Relaxed surfaces of Ba4Bi2O (I4/mmm)

Miller indices refer to the conventional cell with roughly a = 5.3 Å, c = 18.5 Å. A slab's termination, or an adsorbate's site, needn't be the most stable one. Unless it was free, the lattice is the bulk crystal's, which may come from another functional.

A (001) slab (8 Ba, 4 Bi and 2 O atoms), relaxed in r2SCAN+rVV10 with the first 4 atoms held:
14
Lattice="5.2851 0 0 0 5.2851 0 0 0 31.2942" pbc="T T F"
Bi 2.643 2.643 13.587
Ba 0 0 14.157
Ba 2.643 2.643 17.137
Bi 0 0 17.708
Ba 0 0 7.916
Bi 2.643 2.643 8.392
O 0 0 10.544
Ba 2.643 0 10.88
Ba 0 2.643 10.88
Ba 2.643 0 20.414
Ba 0 2.643 20.414
O 2.643 2.643 20.75
Bi 0 0 22.902
Ba 2.643 2.643 23.379

A (110) slab (32 Ba, 16 Bi and 8 O atoms), relaxed in r2SCAN+rVV10 with the first 24 atoms held:
56
Lattice="9.9646 0 0 -4.3584 13.8573 0 0 0 30.7484" pbc="T T F"
O 0 0 13.506
Ba 7.065 1.173 13.506
Bi 3.773 2.505 13.506
Bi -0.97 4.424 13.506
Ba 5.703 5.755 13.506
O 2.803 6.929 13.506
Ba -0.097 8.102 13.506
Bi 6.576 9.434 13.506
Bi 1.833 11.352 13.506
Ba -1.458 12.684 13.506
Ba 0.701 1.732 15.374
Ba 2.102 5.197 15.374
Ba 3.504 8.661 15.374
Ba 4.905 12.125 15.374
Bi 7.593 0.959 17.243
Ba 4.302 2.291 17.243
O 1.402 3.464 17.243
Ba 8.466 4.638 17.243
Bi 5.175 5.969 17.243
Bi 0.432 7.888 17.243
Ba -2.86 9.22 17.243
O 4.205 10.393 17.243
Ba 1.305 11.566 17.243
Bi -1.987 12.898 17.243
Ba 0.749 1.616 8.126
Ba 3.552 8.544 8.126
Bi 7.644 1.134 9.786
O 1.681 3.09 9.752
Bi 5.243 6.049 9.824
Bi 0.482 8.062 9.786
O 4.484 10.018 9.752
Bi -1.918 12.978 9.824
Ba 4.268 2.394 9.953
Ba 8.377 4.795 9.99
Ba -2.894 9.322 9.953
Ba 1.216 11.723 9.99
Ba 2.121 5.232 11.3
Ba 4.924 12.16 11.3
Ba 0.708 1.744 11.781
Ba 3.511 8.673 11.781
Ba 2.109 5.208 18.967
Ba 4.912 12.137 18.967
Ba 0.719 1.767 19.448
Ba 3.522 8.696 19.448
Ba 6.976 1.33 20.758
Ba 5.669 5.858 20.796
Ba -0.186 8.259 20.758
Ba -1.492 12.787 20.796
Bi 3.842 2.585 20.924
Bi 6.645 9.513 20.924
Bi -0.919 4.598 20.963
O 3.083 6.554 20.997
Bi 1.884 11.527 20.963
O -4.079 13.483 20.997
Ba 2.151 5.08 22.622
Ba 4.954 12.009 22.622
